Relaxed structures: F-43m SiGe(110) on R-3 CaPdF6(01-12)

4 cells of SiGe(110) on 3 of CaPdF6(01-12), with [001] along [01-1-1]; the film is strained by +3.1% and −3.0% in the plane and −0.4% along its normal. The learned potential PET-MAD placed the film on the substrate, for up to three pairs of terminations. DFT then relaxed up to 6 Å on each side of the interface, with the rest of the substrate held and the rest of the film rigid, and the same atoms of each slab alone.

The interface (Ca15F90Ge48H8Pd15Si48), relaxed in r2SCAN+rVV10:
224
Lattice="0 5.7043 0 -15.1742 0 0 0 0 56" pbc="T T F"
F -11.739 5.679 6.795
F -6.681 5.679 6.795
F -1.623 5.679 6.795
F -14.136 0.579 7.812
F -9.078 0.579 7.812
F -4.02 0.579 7.812
F -13.316 3.657 7.787
F -8.258 3.657 7.787
F -3.2 3.657 7.787
Pd -12.595 5.327 8.428
Pd -7.537 5.327 8.428
Pd -2.479 5.327 8.428
Ca -15.08 2.443 8.555
Ca -10.022 2.443 8.555
Ca -4.964 2.443 8.555
F -11.06 4.363 9.039
F -6.002 4.363 9.039
F -0.944 4.363 9.039
F -11.893 1.287 9.071
F -6.835 1.287 9.071
F -1.777 1.287 9.071
F -13.442 4.961 10.143
F -8.384 4.961 10.143
F -3.326 4.961 10.143
F -14.287 2.137 10.585
F -9.229 2.137 10.585
F -4.171 2.137 10.585
F -10.807 0.155 11.63
F -5.749 0.155 11.63
F -0.691 0.155 11.63
F -11.645 2.762 11.581
F -6.587 2.762 11.581
F -1.529 2.762 11.581
Pd -10.116 1.829 12.253
Pd -5.058 1.829 12.253
Pd 0 1.829 12.253
Ca -12.645 4.681 12.253
Ca -7.587 4.681 12.253
Ca -2.529 4.681 12.253
F -13.63 0.909 12.913
F -8.572 0.909 12.913
F -3.514 0.909 12.913
F -14.486 3.507 12.865
F -9.428 3.507 12.865
F -4.369 3.507 12.865
F -10.971 1.52 13.937
F -5.913 1.52 13.937
F -0.855 1.52 13.937
F -11.79 4.38 14.331
F -6.732 4.38 14.331
F -1.674 4.38 14.331
F -13.334 2.394 15.403
F -8.276 2.394 15.403
F -3.218 2.394 15.403
F -14.189 4.991 15.356
F -9.131 4.991 15.356
F -4.073 4.991 15.356
Ca -10.116 1.219 16.015
Ca -5.058 1.219 16.015
Ca 0 1.219 16.015
Pd -12.645 4.071 16.015
Pd -7.587 4.071 16.015
Pd -2.529 4.071 16.015
F -11.957 0.045 16.628
F -6.899 0.045 16.628
F -1.84 0.045 16.628
F -11.101 3.152 16.675
F -6.043 3.152 16.675
F -0.985 3.152 16.675
F -13.5 3.762 17.7
F -8.442 3.762 17.7
F -3.384 3.762 17.7
F -14.319 0.919 18.094
F -9.261 0.919 18.094
F -4.203 0.919 18.094
F -11.66 1.529 19.118
F -6.602 1.529 19.118
F -1.544 1.529 19.118
F -10.805 4.636 19.166
F -5.747 4.636 19.166
F -0.689 4.636 19.166
Ca -7.545 3.456 19.649
Pd -15.17 0.587 19.768
Pd -10.104 0.598 19.772
Ca -12.626 3.45 19.806
Ca -2.57 3.485 19.816
Pd -5.075 0.614 19.852
F -14.479 2.256 20.425
F -9.376 2.275 20.379
F -13.612 5.383 20.413
F -4.343 2.304 20.485
F -8.579 5.333 20.451
F -3.581 5.338 20.614
F -0.847 0.136 21.416
F -10.911 0.238 21.459
F -6.084 0.473 21.741
F -7.003 3.331 21.82
F -11.566 3.212 21.91
F -2.268 3.414 22.375
Pd -7.592 1.57 22.539
F -14.036 3.64 22.794
Pd -12.725 2.221 23.179
F -4.905 2.591 23.206
Ca -10.2 4.605 23.223
Pd -3.114 1.809 23.292
F -8.076 5.484 23.254
F -9.08 2.566 23.358
Ca -5.853 4.563 23.374
Ca -0.739 4.683 23.418
F -1.305 1.154 23.616
F -3.909 0.047 23.77
F -11.469 0.811 23.815
F -13.932 1.331 24.507
F -7.229 3.351 25.21
F -11.11 3.48 25.151
F -0.404 3.321 25.275
F -5.978 0.004 25.388
F -9.426 5.591 25.367
F -13.376 5.068 25.571
F -1.881 5.404 25.569
Si -13.426 0.889 26.15
Ge -3.78 2.413 26.228
Ge -11.471 2.284 26.483
Si -9.502 0.96 26.576
Si -2.057 0.855 26.712
Si -5.622 0.974 26.664
Ge -0.132 2.247 26.727
Ge -7.544 2.345 26.682
Si -3.821 3.629 28.39
Si -11.486 3.777 28.434
Ge -13.305 5.345 28.386
Si -15.163 3.816 28.536
Si -7.629 3.831 28.536
Ge -9.555 5.224 28.504
Ge -5.656 5.166 28.523
Ge -1.978 5.13 28.604
Si -13.303 0.9 30.43
Si -9.549 0.925 30.446
Si -5.712 0.897 30.441
Ge -7.624 2.341 30.437
Ge -3.832 2.343 30.439
Ge -11.436 2.383 30.417
Ge -0.018 2.352 30.447
Si -1.935 0.913 30.465
Si -11.418 3.762 32.387
Si -7.625 3.762 32.387
Si -3.831 3.762 32.387
Si -0.038 3.762 32.387
Ge -13.315 5.205 32.387
Ge -9.522 5.205 32.387
Ge -5.728 5.205 32.387
Ge -1.935 5.205 32.387
Si -13.315 0.909 34.334
Si -9.521 0.909 34.334
Si -5.728 0.909 34.334
Si -1.934 0.909 34.334
Ge -11.418 2.353 34.334
Ge -7.625 2.353 34.334
Ge -3.831 2.353 34.334
Ge -0.038 2.353 34.334
Si -11.418 3.762 36.28
Si -7.625 3.762 36.28
Si -3.831 3.762 36.28
Si -0.038 3.762 36.28
Ge -13.315 5.205 36.28
Ge -9.522 5.205 36.28
Ge -5.728 5.205 36.28
Ge -1.935 5.205 36.28
Si -13.315 0.909 38.227
Si -9.521 0.909 38.227
Si -5.728 0.909 38.227
Si -1.934 0.909 38.227
Ge -11.418 2.353 38.227
Ge -7.625 2.353 38.227
Ge -3.831 2.353 38.227
Ge -0.038 2.353 38.227
Si -11.418 3.762 40.173
Si -7.625 3.762 40.173
Si -3.831 3.762 40.173
Si -0.038 3.762 40.173
Ge -13.315 5.205 40.173
Ge -9.522 5.205 40.173
Ge -5.728 5.205 40.173
Ge -1.935 5.205 40.173
Si -13.315 0.909 42.12
Si -9.521 0.909 42.12
Si -5.728 0.909 42.12
Si -1.934 0.909 42.12
Ge -11.418 2.353 42.12
Ge -7.625 2.353 42.12
Ge -3.831 2.353 42.12
Ge -0.038 2.353 42.12
Si -11.415 3.764 44.064
Si -7.622 3.764 44.064
Si -3.828 3.764 44.064
Si -0.035 3.764 44.064
Ge -13.311 5.207 44.062
Ge -9.518 5.207 44.062
Ge -5.724 5.207 44.062
Ge -1.931 5.207 44.062
Si -13.309 0.918 46.005
Si -9.516 0.918 46.005
Si -5.722 0.918 46.005
Si -1.929 0.918 46.005
Ge -11.411 2.353 46.005
Ge -7.617 2.353 46.005
Ge -3.824 2.353 46.005
Ge -0.03 2.353 46.005
Si -11.411 3.784 47.916
Si -7.617 3.784 47.916
Si -3.824 3.784 47.916
Si -0.03 3.784 47.916
Ge -13.307 5.183 47.9
Ge -9.514 5.183 47.9
Ge -5.72 5.183 47.9
Ge -1.927 5.183 47.9
H -13.308 0.337 49.175
H -9.515 0.337 49.175
H -5.721 0.337 49.175
H -1.928 0.337 49.175
H -11.404 2.943 49.15
H -7.61 2.943 49.15
H -3.817 2.943 49.15
H -0.023 2.943 49.15

The strained slab of F-43m SiGe(110) alone (Ge48H8Si48), relaxed in r2SCAN+rVV10:
104
Lattice="0 5.7043 0 -15.1742 0 0 0 0 36" pbc="T T F"
Ge -11.416 2.505 6.572
Ge -7.622 2.505 6.573
Ge -3.828 2.505 6.572
Ge -0.035 2.505 6.572
Si -13.313 1.319 7.362
Si -9.519 1.319 7.363
Si -5.725 1.319 7.363
Si -1.932 1.319 7.363
Si -11.417 3.689 8.715
Si -7.623 3.69 8.715
Si -3.83 3.689 8.715
Si -0.036 3.69 8.715
Ge -13.314 5.132 8.775
Ge -9.52 5.132 8.775
Ge -5.726 5.132 8.775
Ge -1.933 5.132 8.775
Si -13.314 0.886 10.723
Si -9.52 0.886 10.723
Si -5.726 0.886 10.723
Si -1.933 0.886 10.723
Ge -11.416 2.339 10.71
Ge -7.623 2.339 10.71
Ge -3.829 2.34 10.71
Ge -0.036 2.34 10.71
Si -11.417 3.731 12.672
Si -7.624 3.731 12.672
Si -3.83 3.731 12.672
Si -0.036 3.731 12.672
Ge -13.314 5.175 12.672
Ge -9.521 5.175 12.672
Ge -5.727 5.175 12.672
Ge -1.933 5.175 12.672
Si -13.314 0.879 14.619
Si -9.52 0.879 14.619
Si -5.727 0.879 14.619
Si -1.933 0.879 14.619
Ge -11.417 2.323 14.619
Ge -7.624 2.323 14.619
Ge -3.83 2.323 14.619
Ge -0.037 2.323 14.619
Si -11.417 3.731 16.565
Si -7.624 3.731 16.565
Si -3.83 3.731 16.565
Si -0.036 3.731 16.565
Ge -13.314 5.175 16.565
Ge -9.521 5.175 16.565
Ge -5.727 5.175 16.565
Ge -1.933 5.175 16.565
Si -13.314 0.879 18.512
Si -9.52 0.879 18.512
Si -5.727 0.879 18.512
Si -1.933 0.879 18.512
Ge -11.417 2.323 18.512
Ge -7.624 2.323 18.512
Ge -3.83 2.323 18.512
Ge -0.037 2.323 18.512
Si -11.417 3.731 20.458
Si -7.624 3.731 20.458
Si -3.83 3.731 20.458
Si -0.036 3.731 20.458
Ge -13.314 5.175 20.458
Ge -9.521 5.175 20.458
Ge -5.727 5.175 20.458
Ge -1.933 5.175 20.458
Si -13.314 0.879 22.405
Si -9.52 0.879 22.405
Si -5.727 0.879 22.405
Si -1.933 0.879 22.405
Ge -11.417 2.323 22.405
Ge -7.624 2.323 22.405
Ge -3.83 2.323 22.405
Ge -0.037 2.323 22.405
Si -11.414 3.733 24.35
Si -7.621 3.733 24.35
Si -3.827 3.733 24.35
Si -0.034 3.733 24.35
Ge -13.31 5.176 24.347
Ge -9.517 5.176 24.347
Ge -5.723 5.176 24.347
Ge -1.929 5.176 24.347
Si -13.308 0.887 26.29
Si -9.514 0.887 26.29
Si -5.721 0.887 26.29
Si -1.927 0.887 26.29
Ge -11.41 2.323 26.29
Ge -7.616 2.323 26.29
Ge -3.822 2.323 26.29
Ge -0.029 2.323 26.29
Si -11.41 3.753 28.202
Si -7.616 3.753 28.202
Si -3.822 3.753 28.202
Si -0.029 3.753 28.202
Ge -13.306 5.152 28.185
Ge -9.512 5.152 28.185
Ge -5.719 5.152 28.185
Ge -1.925 5.152 28.185
H -11.403 2.912 29.436
H -7.609 2.912 29.436
H -3.816 2.912 29.436
H -0.022 2.912 29.436
H -13.307 0.306 29.461
H -9.514 0.306 29.461
H -5.72 0.306 29.461
H -1.927 0.306 29.461
